Relaxed surfaces of SbSeBr (P21/m)

Miller indices refer to the conventional cell with roughly a = 10.0 Å, b = 4.1 Å, c = 13.7 Å, beta = 101.2°. A slab's termination, or an adsorbate's site, needn't be the most stable one. Unless it was free, the lattice is the bulk crystal's, which may come from another functional.

A (001) slab (6 Br, 6 Sb and 6 Se atoms), relaxed in r2SCAN+D4 with the first 10 atoms held:
18
Lattice="4.055 0 0 0 9.9992 0 0 0 30.1906" pbc="T T F"
Sb 3.041 7.246 11.643
Br 3.041 0.302 12.67
Se 1.014 3.079 13.731
Br 1.014 6.621 13.675
Sb 1.014 0.691 14.81
Sb 3.041 4.042 15.381
Se 3.041 1.654 16.46
Br 3.041 8.111 16.515
Br 1.014 4.43 17.52
Sb 1.014 7.485 18.547
Br 3.041 6.186 7.115
Sb 1.014 5.319 8.966
Se 1.014 7.793 9.77
Se 3.041 4.738 10.864
Se 1.014 9.994 19.327
Se 3.041 6.938 20.421
Sb 3.041 9.413 21.224
Br 1.014 8.545 23.076

A (10-1) slab (12 Br, 12 Sb and 12 Se atoms), relaxed in r2SCAN+D4 with the first 18 atoms held:
36
Lattice="4.055 0 0 0 15.3123 0 0 0 32.5974" pbc="T T F"
Br 1.014 4.978 12.558
Sb 3.041 7.041 13.247
Se 1.014 8.951 13.197
Se 3.041 1.138 13.456
Br 1.014 13.297 13.808
Sb 1.014 2.608 14.743
Sb 3.041 14.701 15.396
Se 3.041 10.568 15.906
Br 3.041 4.089 16.269
Br 1.014 7.296 16.329
Se 1.014 0.816 16.691
Sb 1.014 11.996 17.201
Sb 3.041 8.776 17.854
Br 3.041 13.4 18.789
Se 1.014 10.247 19.142
Se 3.041 2.434 19.401
Sb 1.014 4.343 19.35
Br 3.041 6.406 20.039
Se 3.041 0.039 7.158
Br 1.014 12.027 7.629
Sb 1.014 1.49 8.497
Sb 3.041 13.543 9.054
Br 3.041 2.858 10.067
Se 1.014 15.032 10.381
Se 3.041 7.281 10.62
Sb 1.014 9.216 10.622
Br 3.041 11.214 11.37
Br 1.014 0.17 21.228
Sb 3.041 2.168 21.976
Se 1.014 4.104 21.978
Se 3.041 11.665 22.216
Br 1.014 8.527 22.53
Sb 1.014 13.154 23.543
Sb 3.041 9.895 24.101
Br 3.041 14.67 24.968
Se 1.014 11.346 25.439

A (10-3) slab (18 Br, 18 Sb and 18 Se atoms), relaxed in r2SCAN+D4 with the first 36 atoms held:
54
Lattice="4.055 0 0 0 30.4797 0 0 0 31.6256" pbc="T T F"
Br 1.014 29.156 11.544
Se 3.041 25.717 11.691
Sb 3.041 15.384 11.891
Sb 3.041 23.13 12.253
Br 3.041 11.231 12.664
Br 3.041 19.935 12.677
Se 1.014 16.975 12.948
Se 3.041 1.458 13.069
Sb 1.014 26.14 13.571
Sb 3.041 29.391 13.65
Se 1.014 23.593 14.152
Se 3.041 8.075 14.274
Br 1.014 5.116 14.545
Br 1.014 13.82 14.558
Sb 1.014 1.92 14.968
Sb 1.014 9.667 15.331
Se 1.014 29.814 15.531
Br 3.041 26.375 15.678
Br 1.014 20.179 15.948
Se 3.041 16.74 16.095
Sb 3.041 6.407 16.295
Sb 3.041 14.153 16.657
Br 3.041 2.254 17.068
Br 3.041 10.958 17.081
Se 1.014 7.998 17.352
Se 3.041 22.96 17.473
Sb 1.014 17.163 17.975
Sb 3.041 20.414 18.054
Se 1.014 14.616 18.556
Se 3.041 29.578 18.678
Br 1.014 26.618 18.949
Br 1.014 4.843 18.962
Sb 1.014 23.423 19.372
Sb 1.014 0.69 19.735
Se 1.014 20.837 19.935
Br 3.041 17.398 20.082
Br 1.014 7.83 7.037
Se 3.041 10.483 8.652
Sb 3.041 7.917 9.076
Se 3.041 17.081 9.876
Br 1.014 14.089 10.142
Br 1.014 22.738 10.203
Sb 1.014 10.861 10.567
Se 1.014 8.28 11.029
Sb 1.014 18.671 10.978
Se 3.041 7.793 20.597
Sb 3.041 27.882 20.648
Sb 3.041 5.212 21.058
Br 3.041 23.815 21.423
Br 3.041 1.985 21.484
Se 1.014 29.473 21.75
Sb 1.014 8.156 22.55
Se 1.014 5.591 22.973
Br 3.041 8.244 24.588

A (10-2) slab (12 Br, 12 Sb and 12 Se atoms), relaxed in r2SCAN+D4 with the first 14 atoms held:
36
Lattice="4.055 0 0 0 21.9489 0 0 0 25.1758" pbc="T T F"
Br 3.041 13.199 10.186
Sb 3.041 8.583 10.329
Se 1.014 17.078 10.898
Se 1.014 1.5 11
Se 1.014 10.354 11.046
Br 3.041 20.11 11.834
Br 3.041 4.669 11.92
Br 1.014 7.585 13.256
Br 1.014 14.094 13.342
Se 3.041 1.901 14.13
Se 3.041 10.754 14.176
Se 3.041 17.125 14.278
Sb 1.014 3.672 14.847
Br 1.014 21.004 14.989
Br 1.014 0.08 7.236
Br 1.014 15.447 7.172
Se 3.041 9.842 8.014
Se 3.041 18.651 8.028
Se 3.041 3.055 8.176
Sb 1.014 11.615 8.774
Br 1.014 6.983 8.866
Sb 3.041 16.236 9.091
Sb 3.041 0.664 9.249
Sb 1.014 19.419 9.799
Sb 1.014 3.892 9.92
Sb 3.041 8.362 15.256
Sb 3.041 14.784 15.377
Sb 1.014 11.59 15.927
Sb 1.014 17.967 16.085
Br 3.041 5.271 16.31
Sb 3.041 0.639 16.402
Se 1.014 9.199 17
Se 1.014 15.552 17.147
Se 1.014 2.412 17.162
Br 3.041 12.175 17.94
Br 3.041 18.756 18.004

A (100) slab (12 Br, 12 Sb and 12 Se atoms), relaxed in r2SCAN+D4 with the first 18 atoms held:
36
Lattice="4.055 0 0 0 13.6802 0 0 0 32.4318" pbc="T T F"
Se 1.014 4.364 11.746
Se 3.041 7.342 12.79
Sb 1.014 9.267 12.869
Sb 3.041 2.93 13.009
Br 3.041 11.363 13.189
Br 1.014 0.905 13.802
Br 1.014 5.1 15.212
Sb 3.041 7.214 15.434
Se 1.014 9.168 15.48
Sb 1.014 0.485 16.998
Se 3.041 12.212 16.952
Br 3.041 2.6 17.22
Br 3.041 6.795 18.63
Br 1.014 10.017 19.243
Sb 1.014 4.77 19.423
Se 1.014 0.358 19.642
Sb 3.041 12.112 19.562
Se 3.041 3.336 20.686
Se 3.041 10.193 7.183
Sb 1.014 12.149 7.152
Br 3.041 0.568 7.373
Br 3.041 4.726 8.696
Br 1.014 8.064 9.458
Sb 1.014 2.863 9.603
Se 1.014 12.092 9.737
Sb 3.041 10.116 9.785
Se 3.041 1.405 10.902
Se 1.014 6.295 21.53
Sb 1.014 11.264 22.647
Se 3.041 9.287 22.695
Sb 3.041 4.837 22.829
Br 3.041 13.316 22.974
Br 1.014 2.973 23.736
Br 1.014 7.131 25.059
Se 1.014 11.187 25.249
Sb 3.041 9.231 25.28

A (20-1) slab (18 Br, 18 Sb and 18 Se atoms), relaxed in r2SCAN+D4 with the first 18 atoms held:
54
Lattice="4.055 0 0 0 27.2625 0 0 0 28.0063" pbc="T T F"
Se 3.041 2.755 12.064
Sb 1.014 12.467 12.403
Br 3.041 14.642 12.392
Sb 1.014 4.523 12.831
Se 3.041 20.3 12.776
Se 3.041 10.675 13.065
Sb 1.014 22.106 13.522
Br 1.014 27.055 13.516
Br 3.041 6.363 13.883
Br 1.014 17.428 14.123
Sb 3.041 1.685 14.485
Br 3.041 23.999 14.49
Se 1.014 13.116 14.942
Se 1.014 3.491 15.23
Sb 3.041 19.268 15.175
Br 1.014 9.149 15.615
Sb 3.041 11.324 15.604
Se 1.014 21.036 15.943
Se 3.041 17.396 7.148
Br 3.041 1.895 7.239
Sb 1.014 27.101 7.457
Se 3.041 7.468 7.869
Sb 1.014 19.147 8.042
Se 3.041 25.24 8.091
Br 1.014 14.363 8.422
Sb 1.014 9.301 8.556
Br 1.014 4.647 9.2
Br 3.041 20.905 9.173
Br 3.041 11.16 9.538
Sb 3.041 16.148 9.456
Se 1.014 0.467 9.969
Sb 3.041 6.437 10.259
Se 1.014 17.947 10.331
Sb 3.041 25.902 10.614
Br 1.014 23.765 10.739
Se 1.014 8.289 10.938
Se 3.041 15.502 17.068
Br 3.041 0.026 17.267
Sb 1.014 25.152 17.392
Se 3.041 5.844 17.675
Sb 1.014 17.354 17.748
Se 3.041 23.324 18.037
Br 1.014 12.631 18.468
Sb 1.014 7.643 18.55
Br 1.014 2.886 18.833
Br 3.041 19.144 18.806
Sb 3.041 14.49 19.451
Br 3.041 9.428 19.585
Se 1.014 25.814 19.915
Sb 3.041 4.644 19.964
Se 1.014 16.323 20.138
Sb 3.041 23.952 20.55
Br 1.014 21.897 20.768
Se 1.014 6.395 20.858

A (201) slab (18 Br, 18 Sb and 18 Se atoms), relaxed in r2SCAN+D4 with the first 28 atoms held:
54
Lattice="4.055 0 0 0 30.8854 0 0 0 28.9657" pbc="T T F"
Br 3.041 17.048 11.486
Br 3.041 21.473 11.49
Sb 3.041 3.051 11.734
Sb 1.014 14.972 11.947
Se 1.014 9.751 12.095
Se 3.041 13.105 12.524
Sb 3.041 7.884 12.672
Sb 1.014 19.805 12.885
Br 1.014 1.383 13.129
Br 1.014 5.809 13.133
Br 3.041 29.019 13.572
Sb 1.014 26.93 13.935
Se 1.014 21.924 14.428
Se 1.014 15.691 14.494
Se 3.041 18.847 14.538
Se 3.041 25.079 14.471
Sb 3.041 13.84 15.031
Br 1.014 11.752 15.394
Br 3.041 4.076 15.832
Br 3.041 8.502 15.836
Sb 3.041 20.965 16.08
Sb 1.014 2.001 16.293
Se 1.014 27.665 16.441
Se 3.041 0.134 16.871
Sb 3.041 25.798 17.019
Sb 1.014 6.834 17.232
Br 1.014 19.297 17.476
Br 1.014 23.723 17.48
Br 3.041 3.35 7.072
Br 3.041 29.885 7.117
Sb 1.014 27.83 7.582
Se 3.041 25.989 8.259
Sb 1.014 1.891 8.535
Br 3.041 11.212 9.341
Sb 1.014 9.116 9.582
Se 1.014 28.637 10.038
Se 1.014 4.006 10.075
Se 3.041 7.237 10.102
Se 3.041 0.927 10.232
Sb 3.041 26.787 10.731
Br 1.014 24.745 11.143
Br 3.041 16.025 17.822
Sb 1.014 13.983 18.235
Se 1.014 8.958 18.734
Se 1.014 2.648 18.863
Se 3.041 5.878 18.89
Se 3.041 12.134 18.927
Sb 3.041 0.768 19.383
Br 1.014 29.558 19.625
Sb 3.041 7.993 20.431
Se 1.014 14.782 20.707
Sb 3.041 12.94 21.384
Br 1.014 10.886 21.848
Br 1.014 6.535 21.894

A (102) slab (12 Br, 12 Sb and 12 Se atoms), relaxed in r2SCAN+D4 with the first 20 atoms held:
36
Lattice="4.055 0 0 0 26.3138 0 0 0 28.5704" pbc="T T F"
Sb 3.041 25.2 11.808
Sb 1.014 11.605 12.09
Br 3.041 8.516 12.241
Se 1.014 14.209 12.38
Sb 3.041 18.858 12.711
Br 3.041 2.234 13.223
Br 1.014 23.566 13.158
Sb 1.014 6.942 13.67
Se 3.041 11.591 14.001
Br 1.014 17.284 14.14
Sb 3.041 14.196 14.291
Sb 1.014 0.6 14.573
Se 3.041 5.606 15.097
Br 3.041 20.962 15.153
Se 1.014 8.829 15.526
Se 3.041 25.572 15.956
Br 1.014 13.438 16.329
Se 1.014 2.48 16.385
Sb 3.041 7.487 16.91
Sb 1.014 20.205 17.192
Br 3.041 25.983 7.225
Br 3.041 20.25 8.206
Sb 1.014 24.427 8.554
Sb 1.014 18.523 9.436
Br 3.041 12.143 10.077
Se 3.041 23.242 10.137
Se 1.014 0.074 10.28
Se 3.041 17.083 10.761
Se 1.014 20.272 11.354
Se 1.014 22.759 17.506
Sb 3.041 1.12 17.793
Br 1.014 5.817 18.194
Se 3.041 20.097 19.116
Br 1.014 25.837 19.186
Sb 3.041 22.697 19.479
Br 1.014 22.135 21.444

A (103) slab (18 Br, 18 Sb and 18 Se atoms), relaxed in r2SCAN+D4 with the first 34 atoms held:
54
Lattice="4.055 0 0 0 35.2846 0 0 0 30.1082" pbc="T T F"
Sb 3.041 25.842 11.908
Br 3.041 12.885 12.026
Se 1.014 20.813 12.113
Se 3.041 3.446 12.241
Sb 3.041 6.065 12.151
Se 3.041 17.562 12.154
Sb 1.014 34.082 12.586
Br 3.041 29.359 12.824
Br 1.014 24.42 13.48
Sb 3.041 19.697 13.718
Se 1.014 0.933 14.15
Se 1.014 15.049 14.063
Sb 1.014 12.43 14.153
Se 3.041 32.967 14.191
Br 1.014 5.61 14.278
Sb 1.014 27.937 14.396
Br 3.041 9.396 14.749
Br 1.014 18.346 15.36
Sb 3.041 35.089 15.713
Br 3.041 22.132 15.83
Se 1.014 30.06 15.918
Se 3.041 12.693 16.045
Sb 3.041 15.312 15.955
Se 3.041 26.809 15.958
Sb 1.014 8.045 16.39
Br 3.041 3.322 16.628
Br 1.014 33.668 17.285
Sb 3.041 28.945 17.522
Se 1.014 24.296 17.867
Se 3.041 6.929 17.995
Se 1.014 10.18 17.954
Sb 1.014 21.677 17.957
Br 1.014 14.857 18.082
Sb 1.014 1.9 18.2
Br 3.041 25.936 7.26
Br 3.041 3.487 8.253
Sb 1.014 24.594 8.807
Br 3.041 20.243 9.082
Se 1.014 5.855 10.24
Se 1.014 26.792 10.221
Sb 1.014 3.23 10.28
Se 3.041 23.653 10.544
Sb 1.014 18.726 10.572
Br 3.041 0.155 10.98
Br 1.014 27.587 19.128
Sb 3.041 9.016 19.536
Se 1.014 4.088 19.564
Sb 3.041 24.512 19.828
Se 3.041 0.95 19.887
Se 3.041 21.886 19.869
Br 1.014 7.499 21.026
Sb 3.041 3.148 21.301
Br 1.014 24.255 21.855
Br 1.014 1.806 22.848
